Relaxed crystal structures

LaCoIn5 (P4/mmm), relaxed in r2SCAN:
{"group": "P4/mmm", "cell": {"a": 4.635, "c": 7.636}, "sites": [["La", "1a", 0, 0, 0], ["Co", "1b", 0, 0, 0.5], ["In", "1c", 0.5, 0.5, 0], ["In", "4i", 0, 0.5, 0.3131]]}

SrCoIn5 (P4/mmm), relaxed in r2SCAN:
{"group": "P4/mmm", "cell": {"a": 4.634, "c": 7.718}, "sites": [["Sr", "1a", 0, 0, 0], ["Co", "1b", 0, 0, 0.5], ["In", "1c", 0.5, 0.5, 0], ["In", "4i", 0, 0.5, 0.3138]]}

YbCoIn5 (P4/mmm), relaxed in r2SCAN:
{"group": "P4/mmm", "cell": {"a": 4.54, "c": 7.44}, "sites": [["Yb", "1a", 0, 0, 0], ["Co", "1b", 0, 0, 0.5], ["In", "1c", 0.5, 0.5, 0], ["In", "4i", 0, 0.5, 0.306]]}

LaMgCoIn4 (P4/mmm), relaxed in r2SCAN:
{"group": "P4/mmm", "cell": {"a": 4.648, "c": 7.527}, "sites": [["La", "1a", 0, 0, 0], ["Co", "1b", 0, 0, 0.5], ["Mg", "1c", 0.5, 0.5, 0], ["In", "4i", 0, 0.5, 0.3098]]}

SrMgCoIn4 (P4/mmm), relaxed in r2SCAN:
{"group": "P4/mmm", "cell": {"a": 4.696, "c": 7.637}, "sites": [["Sr", "1a", 0, 0, 0], ["Co", "1b", 0, 0, 0.5], ["Mg", "1c", 0.5, 0.5, 0], ["In", "4i", 0, 0.5, 0.3097]]}

LiSrIrIn4 (P4/mmm), relaxed in r2SCAN:
{"group": "P4/mmm", "cell": {"a": 4.666, "c": 7.826}, "sites": [["Sr", "1a", 0, 0, 0], ["Ir", "1b", 0, 0, 0.5], ["Li", "1c", 0.5, 0.5, 0], ["In", "4i", 0, 0.5, 0.3079]]}

NaCoIn5 (P4/mmm), relaxed in r2SCAN:
{"group": "P4/mmm", "cell": {"a": 4.539, "c": 7.544}, "sites": [["Na", "1a", 0, 0, 0], ["Co", "1b", 0, 0, 0.5], ["In", "1c", 0.5, 0.5, 0], ["In", "4i", 0, 0.5, 0.3057]]}

BaMgCoIn4 (P4/mmm), relaxed in r2SCAN:
{"group": "P4/mmm", "cell": {"a": 4.774, "c": 7.908}, "sites": [["Ba", "1a", 0, 0, 0], ["Co", "1b", 0, 0, 0.5], ["Mg", "1c", 0.5, 0.5, 0], ["In", "4i", 0, 0.5, 0.3155]]}
